Relaxed crystal structures

Ce2BiTe (P4/mmm), relaxed in r2SCAN+rVV10:
{"group": "P4/mmm", "cell": {"a": 4.591, "c": 6.49}, "sites": [["Ce", "1a", 0, 0, 0], ["Ce", "1d", 0.5, 0.5, 0.5], ["Bi", "1b", 0, 0, 0.5], ["Te", "1c", 0.5, 0.5, 0]]}

Sc2BiTe (P63/mmc), no spin, relaxed in r2SCAN+rVV10:
{"group": "P6_3/mmc", "cell": {"a": 4.183, "c": 13.793}, "sites": [["Sc", "4f", "1/3", "2/3", 0.1231], ["Te", "2a", 0, 0, 0], ["Bi", "2d", "1/3", "2/3", 0.75]]}
